Relaxed structures: P63/mmc Pt2Si3(0001) on P-3m1 CaCd2P2(0001)

9 cells of Pt2Si3(0001) on 7 of CaCd2P2(0001), with [1-210] along [5-4-10]; the film is strained by −3.3% and −3.3% in the plane and +2.8% along its normal. The learned potential PET-MAD placed the film on the substrate, for up to three pairs of terminations. DFT then relaxed up to 6 Å on each side of the interface, with the rest of the substrate held and the rest of the film rigid, and the same atoms of each slab alone.

The strained slab of P63/mmc Pt2Si3(0001) alone (36 Pt and 54 Si atoms), relaxed in r2SCAN+rVV10:
90
Lattice="-2.1387 11.1129 0 -8.5548 -7.4086 0 0 0 24" pbc="T T F"
Si -6.421 -4.517 6.792
Si -3.57 -2.047 6.792
Si -7.134 -0.813 6.792
Si -0.718 0.422 6.792
Si -4.283 1.657 6.792
Si -7.847 2.892 6.792
Si -1.431 4.126 6.792
Si -4.995 5.361 6.792
Si -2.144 7.831 6.792
Pt -8.559 -4.925 7.751
Pt -5.707 -2.455 7.751
Pt -9.272 -1.22 7.751
Pt -2.856 0.015 7.751
Pt -6.42 1.249 7.751
Pt -9.985 2.484 7.751
Pt -3.568 3.719 7.751
Pt -7.133 4.954 7.751
Pt -4.281 7.423 7.751
Si -7.847 -2.873 8.792
Si -4.996 -0.403 8.792
Si -8.56 0.832 8.792
Si -2.144 2.066 8.792
Si -5.708 3.301 8.792
Si -9.273 4.536 8.792
Si -2.857 5.771 8.792
Si -6.421 7.005 8.792
Si -3.57 9.475 8.792
Si -8.565 -4.955 10.231
Si -5.713 -2.485 10.231
Si -9.278 -1.25 10.231
Si -2.862 -0.015 10.231
Si -6.426 1.219 10.231
Si -9.991 2.454 10.231
Si -3.575 3.689 10.231
Si -7.139 4.924 10.231
Si -4.288 7.393 10.231
Pt -7.852 -2.9 11.218
Pt -5.001 -0.43 11.218
Pt -8.565 0.804 11.218
Pt -2.149 2.039 11.218
Pt -5.713 3.274 11.218
Pt -9.278 4.509 11.218
Pt -2.862 5.743 11.218
Pt -6.426 6.978 11.218
Pt -3.575 9.448 11.218
Si -6.423 -4.529 12.592
Si -3.571 -2.059 12.592
Si -7.136 -0.824 12.592
Si -0.72 0.41 12.592
Si -4.284 1.645 12.592
Si -7.848 2.88 12.592
Si -1.432 4.115 12.592
Si -4.997 5.349 12.592
Si -2.145 7.819 12.592
Pt -7.852 -2.883 13.971
Pt -5 -0.413 13.971
Pt -8.565 0.822 13.971
Pt -2.149 2.056 13.971
Pt -5.713 3.291 13.971
Pt -9.278 4.526 13.971
Pt -2.862 5.761 13.971
Pt -6.426 6.996 13.971
Pt -3.575 9.465 13.971
Si -8.565 -4.941 14.839
Si -5.713 -2.471 14.839
Si -9.278 -1.237 14.839
Si -2.862 -0.002 14.839
Si -6.426 1.233 14.839
Si -9.991 2.468 14.839
Si -3.574 3.702 14.839
Si -7.139 4.937 14.839
Si -4.287 7.407 14.839
Si -7.849 -2.887 16.477
Si -4.998 -0.418 16.477
Si -8.562 0.817 16.477
Si -2.146 2.052 16.477
Si -5.71 3.286 16.477
Si -9.275 4.521 16.477
Si -2.859 5.756 16.477
Si -6.423 6.991 16.477
Si -3.572 9.46 16.477
Pt -8.562 -4.945 17.202
Pt -5.71 -2.476 17.202
Pt -9.275 -1.241 17.202
Pt -2.859 -0.006 17.202
Pt -6.423 1.229 17.202
Pt -9.988 2.463 17.202
Pt -3.572 3.698 17.202
Pt -7.136 4.933 17.202
Pt -4.285 7.402 17.202
